Relaxed surfaces of SrAl12O19 (P63/mmc)

Miller indices refer to the conventional cell with roughly a = 5.6 Å, c = 22.2 Å. A slab's termination, or an adsorbate's site, needn't be the most stable one. Unless it was free, the lattice is the bulk crystal's, which may come from another functional.

A (10-10) slab with H2O added as an adsorbate (48 Al, 2 H, 77 O and 4 Sr atoms), relaxed in r2SCAN with the first 38 atoms held:
131
Lattice="5.572 0 0 0 21.923 0 0 0 26.6594" pbc="T T F"
Sr 2.739 5.1 6.408
O 0.024 5.421 6.446
O 1.302 2.964 7.224
O 4.261 2.964 7.223
O 1.273 8.042 7.205
O 4.299 8.046 7.204
Al 5.57 6.727 7.682
Al 5.559 4.254 7.841
O 5.569 12.839 7.832
O 5.569 20.011 7.821
Al 2.786 8.635 7.993
Al 5.567 1.8 8.078
Al 2.782 2.304 8.07
Al 5.571 9.158 8.082
O 2.783 12.46 8.277
O 2.783 20.409 8.28
O 1.303 5.53 8.593
O 4.249 5.53 8.57
O 1.504 1.04 8.799
O 4.059 1.04 8.798
O 1.525 9.893 8.828
O 4.044 9.893 8.828
Al 1.3 13.384 8.861
Al 4.266 13.384 8.861
Al 1.299 19.482 8.86
Al 4.267 19.483 8.86
O 5.566 3.077 9.479
Al 2.782 5.84 9.532
O 5.569 7.92 9.506
Al 2.784 11.126 9.487
Al 2.782 21.748 9.486
O 2.782 3.154 9.631
O 2.785 7.722 9.589
O 2.782 14.55 9.569
O 2.783 18.316 9.559
O 5.569 14.302 9.784
O 5.569 18.567 9.786
Al 2.782 16.441 9.993
Al 1.428 2.261 10.448
Al 4.136 2.26 10.449
O 1.498 12.18 10.438
O 4.069 12.18 10.438
O 1.498 20.697 10.435
O 4.069 20.698 10.435
Al 1.393 8.731 10.468
Al 4.175 8.731 10.468
O 1.296 16.442 10.858
O 4.269 16.443 10.856
O 2.782 1.064 11.121
Sr 5.571 5.463 11.142
O 2.784 9.862 11.111
O 5.568 1.134 11.188
O 2.786 5.494 11.209
O 5.57 9.834 11.221
Al 5.569 11.652 11.266
Al 2.783 13.404 11.278
Al 2.784 19.499 11.308
Al 5.57 21.204 11.265
Al 5.568 15.166 11.381
Al 5.569 17.724 11.402
O 1.339 3.218 11.968
O 4.226 3.218 11.969
O 1.344 7.727 11.955
O 4.224 7.727 11.955
O 1.428 14.185 12.185
O 4.138 14.185 12.184
O 1.43 18.701 12.196
O 4.14 18.704 12.195
Al 5.568 2.263 12.714
Al 2.783 4.212 12.759
Al 2.784 6.771 12.777
Al 2.782 0.628 12.893
Al 5.57 8.552 12.864
Al 2.784 10.299 12.891
O 2.783 12.091 12.928
O 5.566 16.417 12.934
O 2.784 20.772 12.947
O 5.569 12.051 13.045
O 0.001 20.887 13.035
Sr 2.784 16.5 13.056
O 1.478 5.473 13.296
O 4.088 5.473 13.298
O 1.289 1.266 13.717
O 4.276 1.266 13.716
O 1.285 9.737 13.71
O 4.282 9.737 13.71
Al 1.388 13.211 13.683
Al 4.179 13.21 13.683
Al 1.388 19.644 13.741
Al 4.185 19.646 13.741
Al 5.569 5.528 14.194
O 2.782 3.377 14.41
O 2.784 7.617 14.371
O 5.569 14.212 14.548
O 0 18.748 14.526
O 5.57 7.38 14.591
O 2.784 14.011 14.62
Al 0 16.113 14.618
Al 5.571 0.124 14.67
Al 5.569 10.822 14.672
O 2.788 18.817 14.666
O 5.567 3.749 14.832
Al 1.407 2.523 15.23
Al 4.154 2.52 15.229
Al 1.481 8.553 15.291
Al 4.086 8.553 15.291
O 1.26 12.046 15.323
O 4.307 12.045 15.323
O 1.279 20.875 15.318
O 4.296 20.871 15.31
O 1.481 16.397 15.545
O 4.101 16.403 15.564
O 5.566 1.527 15.855
O 5.57 9.474 15.872
Al 2.783 12.811 16.064
Al 5.571 19.614 16.083
Al 5.569 13.326 16.155
O 2.779 1.99 16.325
O 2.784 9.073 16.328
Al 2.792 17.75 16.282
Al 2.78 20.31 16.357
Al 2.787 15.256 16.472
H 2.771 1.163 16.899
O 1.513 13.91 16.935
O 4.052 13.908 16.936
O 1.453 18.951 16.937
O 4.111 18.974 16.952
O 2.716 21.608 17.553
O 2.768 16.56 17.691
Sr 0.039 16.896 17.732
H 3.234 21.526 18.353

A (10-10) slab (48 Al, 76 O and 4 Sr atoms), relaxed in r2SCAN with the first 38 atoms held:
128
Lattice="5.572 0 0 0 21.923 0 0 0 26.6594" pbc="T T F"
Sr 2.739 5.1 6.408
O 0.024 5.421 6.446
O 1.302 2.964 7.224
O 4.261 2.964 7.223
O 1.273 8.042 7.205
O 4.299 8.046 7.204
Al 5.57 6.727 7.682
Al 5.559 4.254 7.841
O 5.569 12.839 7.832
O 5.569 20.011 7.821
Al 2.786 8.635 7.993
Al 5.567 1.8 8.078
Al 2.782 2.304 8.07
Al 5.571 9.158 8.082
O 2.783 12.46 8.277
O 2.783 20.409 8.28
O 1.303 5.53 8.593
O 4.249 5.53 8.57
O 1.504 1.04 8.799
O 4.059 1.04 8.798
O 1.525 9.893 8.828
O 4.044 9.893 8.828
Al 1.3 13.384 8.861
Al 4.266 13.384 8.861
Al 1.299 19.482 8.86
Al 4.267 19.483 8.86
O 5.566 3.077 9.479
Al 2.782 5.84 9.532
O 5.569 7.92 9.506
Al 2.784 11.126 9.487
Al 2.782 21.748 9.486
O 2.782 3.154 9.631
O 2.785 7.722 9.589
O 2.782 14.55 9.569
O 2.783 18.316 9.559
O 5.569 14.302 9.784
O 5.569 18.567 9.786
Al 2.782 16.441 9.993
O 1.498 12.187 10.442
O 4.068 12.187 10.442
O 1.494 20.691 10.442
O 4.072 20.691 10.441
Al 1.417 2.264 10.471
Al 4.147 2.264 10.471
Al 1.392 8.728 10.465
Al 4.176 8.729 10.466
O 1.296 16.434 10.861
O 4.27 16.434 10.857
O 2.783 1.06 11.124
Sr 5.571 5.447 11.116
O 2.784 9.87 11.107
O 5.569 1.159 11.192
O 2.787 5.512 11.207
O 5.57 9.836 11.212
Al 5.569 11.641 11.262
Al 2.782 13.398 11.278
Al 2.783 19.495 11.284
Al 5.569 21.272 11.252
Al 5.568 15.157 11.382
Al 5.568 17.718 11.386
O 1.341 3.246 11.964
O 4.225 3.246 11.964
O 1.348 7.736 11.954
O 4.22 7.736 11.954
O 1.433 14.187 12.197
O 4.132 14.187 12.196
O 1.44 18.677 12.186
O 4.128 18.678 12.185
Al 2.784 4.205 12.763
Al 2.785 6.766 12.768
Al 2.784 0.651 12.898
Al 5.57 2.432 12.868
Al 5.57 8.524 12.872
Al 2.783 10.281 12.889
O 2.783 12.086 12.939
O 5.563 16.41 12.943
O 5.569 12.052 13.044
Sr 2.782 16.476 13.029
O 2.784 20.764 12.957
O 5.571 20.864 13.026
O 1.485 5.488 13.289
O 4.083 5.488 13.291
O 1.287 1.233 13.709
O 4.281 1.232 13.709
O 1.283 9.735 13.709
O 4.284 9.735 13.709
Al 1.388 13.194 13.685
Al 4.177 13.194 13.684
Al 1.364 19.658 13.68
Al 4.207 19.659 13.678
Al 5.57 5.481 14.156
O 2.784 3.357 14.364
O 2.784 7.621 14.365
O 0 18.769 14.519
O 5.57 3.606 14.586
O 5.57 7.372 14.581
O 2.784 14.002 14.645
O 5.568 14.2 14.561
Al 0.001 16.083 14.618
Al 5.571 0.174 14.664
Al 5.569 10.796 14.664
O 2.788 18.846 14.67
Al 1.483 2.439 15.288
Al 4.086 2.439 15.288
Al 1.481 8.538 15.289
Al 4.086 8.538 15.289
O 1.256 12.029 15.324
O 4.309 12.029 15.323
O 1.277 20.883 15.35
O 4.294 20.884 15.351
O 1.484 16.392 15.551
O 4.109 16.392 15.587
O 5.57 1.514 15.869
O 5.569 9.462 15.873
Al 2.782 12.765 16.068
Al 5.571 19.619 16.081
Al 2.786 20.122 16.071
Al 5.567 13.288 16.157
O 2.784 1.911 16.327
O 2.784 9.082 16.318
Al 2.804 17.669 16.309
Al 2.787 15.195 16.464
O 1.506 13.883 16.945
O 4.053 13.875 16.948
O 1.481 18.959 16.925
O 4.092 18.961 16.928
O 2.748 16.502 17.703
Sr 0.075 16.816 17.744

A (10-10) slab with NH3 added as an adsorbate (48 Al, 3 H, 1 N, 76 O and 4 Sr atoms), relaxed in r2SCAN with the first 38 atoms held:
132
Lattice="5.572 0 0 0 21.923 0 0 0 26.6594" pbc="T T F"
Sr 2.739 5.1 6.408
O 0.024 5.421 6.446
O 1.302 2.964 7.224
O 4.261 2.964 7.223
O 1.273 8.042 7.205
O 4.299 8.046 7.204
Al 5.57 6.727 7.682
Al 5.559 4.254 7.841
O 5.569 12.839 7.832
O 5.569 20.011 7.821
Al 2.786 8.635 7.993
Al 5.567 1.8 8.078
Al 2.782 2.304 8.07
Al 5.571 9.158 8.082
O 2.783 12.46 8.277
O 2.783 20.409 8.28
O 1.303 5.53 8.593
O 4.249 5.53 8.57
O 1.504 1.04 8.799
O 4.059 1.04 8.798
O 1.525 9.893 8.828
O 4.044 9.893 8.828
Al 1.3 13.384 8.861
Al 4.266 13.384 8.861
Al 1.299 19.482 8.86
Al 4.267 19.483 8.86
O 5.566 3.077 9.479
Al 2.782 5.84 9.532
O 5.569 7.92 9.506
Al 2.784 11.126 9.487
Al 2.782 21.748 9.486
O 2.782 3.154 9.631
O 2.785 7.722 9.589
O 2.782 14.55 9.569
O 2.783 18.316 9.559
O 5.569 14.302 9.784
O 5.569 18.567 9.786
Al 2.782 16.441 9.993
O 1.498 12.196 10.443
O 4.068 12.195 10.443
O 1.495 20.682 10.443
O 4.074 20.683 10.444
Al 1.426 2.263 10.463
Al 4.144 2.267 10.454
Al 1.39 8.725 10.47
Al 4.175 8.726 10.469
O 1.292 16.437 10.851
O 4.269 16.437 10.857
O 2.789 1.043 11.115
O 2.782 9.883 11.101
O 0.011 1.157 11.187
Sr 0.009 5.447 11.209
O 2.745 5.517 11.221
O 5.568 9.843 11.209
Al 5.569 11.64 11.257
Al 2.784 13.404 11.277
Al 2.784 19.48 11.27
Al 0 21.272 11.256
Al 5.569 15.16 11.374
Al 5.568 17.717 11.383
O 4.21 3.248 11.932
O 1.369 3.215 11.962
O 1.35 7.75 11.969
O 4.205 7.752 11.966
O 1.437 14.208 12.195
O 4.132 14.206 12.195
O 1.444 18.664 12.185
O 4.123 18.667 12.188
Al 2.784 4.233 12.735
Al 5.539 2.394 12.812
Al 2.772 6.776 12.812
Al 2.831 0.641 12.895
Al 5.564 8.519 12.89
Al 2.783 10.305 12.875
O 2.784 12.114 12.932
O 0 16.431 12.943
O 5.57 12.078 13.036
Sr 2.777 16.473 13.024
O 0.009 20.841 13.021
O 2.783 20.754 12.968
O 4.091 5.503 13.294
O 1.468 5.511 13.379
O 4.342 1.165 13.645
O 1.289 9.777 13.705
O 4.279 9.78 13.706
Al 1.391 13.215 13.68
Al 4.178 13.214 13.679
Al 1.349 19.67 13.652
Al 4.205 19.676 13.655
O 1.365 1.186 13.79
O 0.131 3.482 14.287
Al 5.519 5.517 14.314
O 2.884 3.371 14.363
O 2.788 7.653 14.401
O 5.566 7.491 14.542
O 5.56 18.836 14.546
Al 0 10.831 14.643
O 2.785 14.032 14.646
O 5.57 14.223 14.559
Al 5.564 16.09 14.613
O 2.77 18.897 14.682
Al 5.518 0.282 14.759
Al 1.507 2.511 15.103
Al 1.478 8.603 15.281
Al 4.092 8.607 15.284
O 1.259 12.062 15.31
O 4.311 12.062 15.313
Al 4.305 3.033 15.437
O 1.241 20.977 15.493
O 4.268 20.975 15.461
O 1.467 16.414 15.559
O 4.094 16.417 15.565
O 0.019 1.72 15.94
O 0 9.534 15.888
N 4.758 4.893 16.086
Al 2.786 12.779 16.063
Al 5.553 19.667 16.114
Al 2.76 20.125 16.08
Al 0.001 13.304 16.151
H 3.94 5.451 16.32
O 2.784 9.153 16.318
Al 2.771 17.679 16.319
O 2.81 2.342 16.439
Al 2.788 15.205 16.452
H 5.356 4.948 16.907
O 1.515 13.893 16.945
O 4.066 13.902 16.946
O 1.459 18.954 16.94
O 4.071 18.972 16.941
H 2.795 1.798 17.226
O 2.762 16.504 17.702
Sr 0.02 16.813 17.718

A (10-10) slab with NH3 added as an adsorbate (48 Al, 3 H, 1 N, 76 O and 4 Sr atoms), relaxed in r2SCAN with the first 38 atoms held:
132
Lattice="5.572 0 0 0 21.923 0 0 0 26.6594" pbc="T T F"
Sr 2.739 5.1 6.408
O 0.024 5.421 6.446
O 1.302 2.964 7.224
O 4.261 2.964 7.223
O 1.273 8.042 7.205
O 4.299 8.046 7.204
Al 5.57 6.727 7.682
Al 5.559 4.254 7.841
O 5.569 12.839 7.832
O 5.569 20.011 7.821
Al 2.786 8.635 7.993
Al 5.567 1.8 8.078
Al 2.782 2.304 8.07
Al 5.571 9.158 8.082
O 2.783 12.46 8.277
O 2.783 20.409 8.28
O 1.303 5.53 8.593
O 4.249 5.53 8.57
O 1.504 1.04 8.799
O 4.059 1.04 8.798
O 1.525 9.893 8.828
O 4.044 9.893 8.828
Al 1.3 13.384 8.861
Al 4.266 13.384 8.861
Al 1.299 19.482 8.86
Al 4.267 19.483 8.86
O 5.566 3.077 9.479
Al 2.782 5.84 9.532
O 5.569 7.92 9.506
Al 2.784 11.126 9.487
Al 2.782 21.748 9.486
O 2.782 3.154 9.631
O 2.785 7.722 9.589
O 2.782 14.55 9.569
O 2.783 18.316 9.559
O 5.569 14.302 9.784
O 5.569 18.567 9.786
Al 2.782 16.441 9.993
O 1.498 12.181 10.436
O 4.069 12.182 10.436
O 1.494 20.694 10.44
O 4.071 20.694 10.44
Al 1.418 2.266 10.471
Al 4.146 2.265 10.472
Al 1.394 8.729 10.461
Al 4.174 8.729 10.461
O 1.295 16.436 10.864
O 4.269 16.436 10.866
O 2.782 1.065 11.126
Sr 5.57 5.444 11.116
O 2.784 9.867 11.105
O 5.568 1.164 11.195
O 2.787 5.512 11.208
O 5.57 9.833 11.215
Al 5.569 11.645 11.253
Al 2.783 13.385 11.294
Al 2.782 19.491 11.283
Al 5.568 21.273 11.25
Al 5.569 15.154 11.387
Al 5.569 17.716 11.39
O 1.348 7.733 11.948
O 4.221 7.733 11.949
O 1.339 3.253 11.963
O 4.226 3.252 11.964
O 1.426 14.18 12.194
O 4.141 14.181 12.195
O 1.436 18.682 12.185
O 4.128 18.681 12.186
Al 2.783 4.209 12.763
Al 2.784 6.768 12.761
Al 2.782 0.656 12.9
Al 5.569 2.429 12.861
Al 5.57 8.531 12.851
Al 2.784 10.298 12.88
O 2.784 12.092 12.912
O 5.569 12.039 13.031
O 0 16.394 12.961
Sr 2.784 16.471 13.041
O 2.781 20.771 12.955
O 5.567 20.877 13.023
O 1.484 5.499 13.292
O 4.083 5.498 13.294
O 1.285 1.244 13.71
O 4.278 1.245 13.71
O 1.284 9.727 13.702
O 4.284 9.727 13.703
Al 1.377 13.204 13.697
Al 4.189 13.205 13.697
Al 1.358 19.667 13.676
Al 4.203 19.666 13.677
Al 5.57 5.484 14.158
O 2.782 3.368 14.363
O 2.783 7.627 14.361
O 5.567 18.797 14.518
O 5.569 3.623 14.599
O 5.57 7.39 14.596
Al 5.57 10.822 14.605
O 2.782 14.026 14.609
O 5.569 14.154 14.602
Al 5.566 16.008 14.632
Al 5.567 0.186 14.666
O 2.778 18.86 14.669
Al 1.48 2.454 15.292
Al 4.084 2.454 15.292
Al 1.483 8.545 15.271
Al 4.085 8.545 15.27
O 1.288 12.011 15.277
O 4.279 12.012 15.279
O 1.275 20.906 15.354
O 4.286 20.905 15.352
O 1.458 16.399 15.582
O 4.087 16.399 15.555
O 5.568 1.528 15.871
O 5.57 9.496 15.876
Al 2.784 12.81 16.013
Al 5.567 19.642 16.076
Al 2.78 20.136 16.07
O 2.782 1.941 16.338
O 2.784 9.071 16.328
Al 5.569 13.133 16.311
Al 2.765 17.679 16.297
Al 2.779 15.211 16.484
O 1.536 13.89 16.932
O 4.034 13.896 16.93
O 1.473 18.977 16.923
O 4.085 18.976 16.92
H 0.017 10.721 17.298
N 5.566 11.656 17.743
O 2.809 16.529 17.708
Sr 5.508 16.857 17.69
H 4.741 11.688 18.331
H 0.79 11.72 18.367

A (10-10) slab with NH3 added as an adsorbate (48 Al, 3 H, 1 N, 76 O and 4 Sr atoms), relaxed in r2SCAN with the first 38 atoms held:
132
Lattice="5.572 0 0 0 21.923 0 0 0 26.6594" pbc="T T F"
Sr 2.739 5.1 6.408
O 0.024 5.421 6.446
O 1.302 2.964 7.224
O 4.261 2.964 7.223
O 1.273 8.042 7.205
O 4.299 8.046 7.204
Al 5.57 6.727 7.682
Al 5.559 4.254 7.841
O 5.569 12.839 7.832
O 5.569 20.011 7.821
Al 2.786 8.635 7.993
Al 5.567 1.8 8.078
Al 2.782 2.304 8.07
Al 5.571 9.158 8.082
O 2.783 12.46 8.277
O 2.783 20.409 8.28
O 1.303 5.53 8.593
O 4.249 5.53 8.57
O 1.504 1.04 8.799
O 4.059 1.04 8.798
O 1.525 9.893 8.828
O 4.044 9.893 8.828
Al 1.3 13.384 8.861
Al 4.266 13.384 8.861
Al 1.299 19.482 8.86
Al 4.267 19.483 8.86
O 5.566 3.077 9.479
Al 2.782 5.84 9.532
O 5.569 7.92 9.506
Al 2.784 11.126 9.487
Al 2.782 21.748 9.486
O 2.782 3.154 9.631
O 2.785 7.722 9.589
O 2.782 14.55 9.569
O 2.783 18.316 9.559
O 5.569 14.302 9.784
O 5.569 18.567 9.786
Al 2.782 16.441 9.993
O 1.498 12.183 10.439
O 4.069 12.184 10.44
O 1.494 20.697 10.44
O 4.07 20.696 10.44
Al 1.42 2.262 10.462
Al 4.143 2.262 10.463
Al 1.393 8.73 10.466
Al 4.175 8.731 10.466
O 1.295 16.438 10.855
O 4.269 16.438 10.857
O 2.782 1.063 11.123
Sr 5.57 5.456 11.119
O 2.784 9.866 11.109
O 5.568 1.156 11.204
O 2.787 5.506 11.207
O 5.57 9.836 11.217
Al 5.57 11.648 11.264
Al 2.784 13.403 11.276
Al 2.782 19.5 11.301
Al 5.568 21.248 11.261
Al 5.57 15.162 11.38
Al 5.569 17.723 11.395
O 1.341 3.24 11.961
O 4.224 3.24 11.962
O 1.346 7.733 11.953
O 4.223 7.733 11.954
O 1.432 14.184 12.189
O 4.136 14.184 12.19
O 1.436 18.687 12.195
O 4.128 18.686 12.196
Al 5.569 2.377 12.811
Al 2.784 4.209 12.751
Al 2.785 6.77 12.769
Al 2.782 0.635 12.892
Al 5.57 8.54 12.865
Al 2.784 10.289 12.89
O 2.784 12.087 12.935
O 0.001 16.409 12.931
O 5.57 12.05 13.045
Sr 2.784 16.491 13.04
O 2.781 20.765 12.951
O 5.567 20.869 13.028
O 1.484 5.484 13.289
O 4.083 5.484 13.291
O 1.288 1.242 13.714
O 4.275 1.242 13.714
O 1.285 9.734 13.712
O 4.284 9.734 13.712
Al 1.389 13.201 13.682
Al 4.179 13.202 13.683
Al 4.187 19.65 13.718
Al 1.373 19.651 13.717
Al 5.57 5.499 14.158
O 2.782 3.365 14.365
O 2.784 7.62 14.365
O 5.566 18.735 14.511
O 5.569 3.626 14.633
O 5.57 7.369 14.588
O 2.783 14.005 14.632
O 5.571 14.205 14.553
Al 5.567 16.1 14.61
Al 5.566 0.138 14.653
Al 5.57 10.807 14.67
O 2.778 18.847 14.697
Al 1.457 2.464 15.247
Al 4.107 2.464 15.247
Al 1.481 8.539 15.29
Al 4.087 8.539 15.29
O 1.259 12.036 15.325
O 4.309 12.036 15.325
O 1.26 20.863 15.322
O 4.299 20.863 15.321
O 4.085 16.39 15.54
O 1.464 16.392 15.567
O 5.568 1.504 15.873
O 5.57 9.464 15.874
Al 2.785 12.789 16.067
Al 5.565 19.585 16.065
Al 0 13.307 16.154
Al 2.779 20.237 16.248
O 2.782 1.963 16.326
O 2.784 9.061 16.33
Al 2.763 17.715 16.292
Al 2.78 15.227 16.457
O 1.514 13.892 16.942
O 4.059 13.897 16.94
O 1.445 18.944 16.946
O 4.109 18.944 16.945
H 2.783 0.69 17.106
N 2.778 21.627 17.606
O 2.811 16.527 17.691
Sr 5.503 16.84 17.716
H 1.962 21.609 18.208
H 3.584 21.602 18.222

A (10-10) slab with NH3 added as an adsorbate (48 Al, 3 H, 1 N, 76 O and 4 Sr atoms), relaxed in r2SCAN with the first 38 atoms held:
132
Lattice="5.572 0 0 0 21.923 0 0 0 26.6594" pbc="T T F"
Sr 2.739 5.1 6.408
O 0.024 5.421 6.446
O 1.302 2.964 7.224
O 4.261 2.964 7.223
O 1.273 8.042 7.205
O 4.299 8.046 7.204
Al 5.57 6.727 7.682
Al 5.559 4.254 7.841
O 5.569 12.839 7.832
O 5.569 20.011 7.821
Al 2.786 8.635 7.993
Al 5.567 1.8 8.078
Al 2.782 2.304 8.07
Al 5.571 9.158 8.082
O 2.783 12.46 8.277
O 2.783 20.409 8.28
O 1.303 5.53 8.593
O 4.249 5.53 8.57
O 1.504 1.04 8.799
O 4.059 1.04 8.798
O 1.525 9.893 8.828
O 4.044 9.893 8.828
Al 1.3 13.384 8.861
Al 4.266 13.384 8.861
Al 1.299 19.482 8.86
Al 4.267 19.483 8.86
O 5.566 3.077 9.479
Al 2.782 5.84 9.532
O 5.569 7.92 9.506
Al 2.784 11.126 9.487
Al 2.782 21.748 9.486
O 2.782 3.154 9.631
O 2.785 7.722 9.589
O 2.782 14.55 9.569
O 2.783 18.316 9.559
O 5.569 14.302 9.784
O 5.569 18.567 9.786
Al 2.782 16.441 9.993
O 1.499 12.182 10.444
O 4.068 12.183 10.444
O 1.493 20.695 10.438
O 4.071 20.694 10.439
Al 1.418 2.26 10.471
Al 4.145 2.26 10.472
Al 1.396 8.728 10.459
Al 4.172 8.729 10.459
O 1.294 16.429 10.848
O 4.269 16.429 10.853
O 2.782 1.062 11.125
Sr 5.571 5.431 11.12
O 2.784 9.867 11.11
O 5.568 1.157 11.197
O 2.787 5.515 11.207
O 5.57 9.837 11.228
Al 5.569 11.662 11.275
Al 2.784 13.399 11.292
Al 2.782 19.494 11.284
Al 5.568 21.262 11.255
Al 5.57 15.154 11.387
Al 5.569 17.713 11.382
O 1.338 3.243 11.965
O 4.227 3.243 11.966
O 1.348 7.739 11.951
O 4.22 7.74 11.952
O 1.433 14.178 12.209
O 4.134 14.179 12.21
O 1.436 18.679 12.177
O 4.127 18.677 12.179
Al 2.784 4.195 12.768
Al 2.784 6.757 12.754
Al 5.57 8.572 12.823
Al 2.782 0.641 12.9
Al 5.569 2.403 12.858
Al 2.784 10.296 12.889
O 2.784 12.087 12.949
O 0.004 16.417 12.914
O 2.782 20.761 12.949
Sr 2.782 16.483 13.03
O 5.566 20.86 13.027
O 5.569 12.043 13.051
O 1.483 5.488 13.289
O 4.083 5.488 13.291
O 1.285 1.227 13.712
O 4.278 1.227 13.713
O 1.287 9.723 13.722
O 4.28 9.724 13.723
Al 1.4 13.2 13.723
Al 4.165 13.202 13.724
Al 4.2 19.648 13.681
Al 1.359 19.651 13.679
Al 5.57 5.456 14.158
O 2.782 3.352 14.364
O 2.783 7.609 14.359
O 5.57 14.22 14.549
O 5.567 18.752 14.509
O 5.569 3.606 14.603
O 5.57 7.349 14.62
Al 5.562 16.107 14.588
Al 5.567 0.153 14.676
Al 5.569 10.825 14.667
O 2.78 14.007 14.691
O 2.776 18.839 14.652
Al 1.479 2.432 15.292
Al 4.085 2.432 15.292
Al 1.458 8.498 15.252
Al 4.109 8.498 15.252
O 1.249 12.042 15.316
O 4.32 12.045 15.318
O 1.272 20.866 15.348
O 4.29 20.864 15.352
O 4.071 16.395 15.496
O 1.452 16.395 15.55
O 5.568 1.505 15.871
O 5.569 9.46 15.884
Al 0 13.319 16.138
Al 5.566 19.572 16.088
Al 2.781 20.092 16.07
O 2.782 1.927 16.34
O 2.783 8.985 16.333
Al 2.785 12.653 16.261
Al 2.75 17.642 16.312
Al 2.769 15.151 16.368
O 1.484 18.942 16.919
O 4.079 18.926 16.915
O 1.482 13.906 16.965
O 4.096 13.924 16.961
H 2.784 10.263 17.12
N 2.792 11.249 17.606
O 2.833 16.439 17.658
Sr 5.424 16.607 17.707
H 1.989 11.286 18.224
H 3.61 11.275 18.206
